Relaxed surfaces of Hf2GeGa (Pmma)

Miller indices refer to the conventional cell with roughly a = 4.0 Å, b = 3.6 Å, c = 10.3 Å. A slab's termination, or an adsorbate's site, needn't be the most stable one. Unless it was free, the lattice is the bulk crystal's, which may come from another functional.

A (111) slab (8 Ga, 8 Ge and 16 Hf atoms), relaxed in r2SCAN:
32
Lattice="5.3946 0 0 2.7046 10.3894 0 0 0 23.688" pbc="T T F"
Ga 3.313 2.026 7.352
Ge 4.66 7.268 7.369
Hf 0.693 2.559 7.841
Hf 2.048 7.724 7.889
Ge 6.091 5.226 7.954
Ga 4.78 0.083 8.061
Hf 3.41 4.673 8.302
Hf 4.795 9.819 8.31
Ga 0.626 1.242 10.157
Hf 3.335 1.9 10.177
Ge 1.991 6.491 10.225
Hf 4.71 7.09 10.234
Hf 6.076 3.979 10.733
Hf 7.388 9.162 10.745
Ge 3.397 4.467 10.983
Ga 4.712 9.736 11.033
Ga 3.388 0.653 12.655
Ge 4.703 5.923 12.705
Hf 0.712 1.227 12.943
Hf 2.024 6.41 12.955
Hf 3.39 3.3 13.454
Ge 6.108 3.899 13.463
Hf 4.764 8.49 13.511
Ga 7.473 9.148 13.531
Hf 3.305 0.571 15.378
Hf 4.69 5.717 15.386
Ga 3.319 10.307 15.627
Ge 2.008 5.164 15.734
Hf 6.051 2.665 15.799
Hf 7.407 7.831 15.847
Ge 3.439 3.121 16.319
Ga 4.786 8.364 16.336

A (110) slab (8 Ga, 8 Ge and 16 Hf atoms), relaxed in r2SCAN:
32
Lattice="5.3946 0 0 0 10.0332 0 0 0 24.4405" pbc="T T F"
Ge 4.663 5.808 7.38
Ga 2.001 9.175 7.372
Hf 2.064 6.48 7.749
Hf 4.776 8.472 7.73
Ga 3.455 0.836 8.535
Ge 0.721 4.016 8.464
Hf 0.76 1.35 8.909
Hf 3.427 3.62 8.931
Hf 4.718 6.41 10.197
Hf 1.985 8.582 10.178
Ge 1.997 5.857 10.327
Ga 4.671 9.202 10.294
Hf 3.327 1.421 11.409
Hf 0.648 3.568 11.43
Ga 0.648 0.821 11.577
Ge 3.365 4.092 11.57
Ge 4.705 5.941 12.871
Ga 2.027 9.212 12.863
Hf 2.027 6.465 13.011
Hf 4.743 8.613 13.031
Ga 3.399 0.831 14.147
Ge 0.678 4.177 14.113
Hf 3.352 3.623 14.243
Hf 0.691 1.451 14.263
Hf 4.643 6.413 15.509
Hf 1.915 8.683 15.531
Ga 4.615 9.197 15.905
Ge 1.955 6.017 15.976
Hf 3.294 1.561 16.711
Hf 0.611 3.554 16.691
Ga 0.674 0.859 17.068
Ge 3.407 4.225 17.061
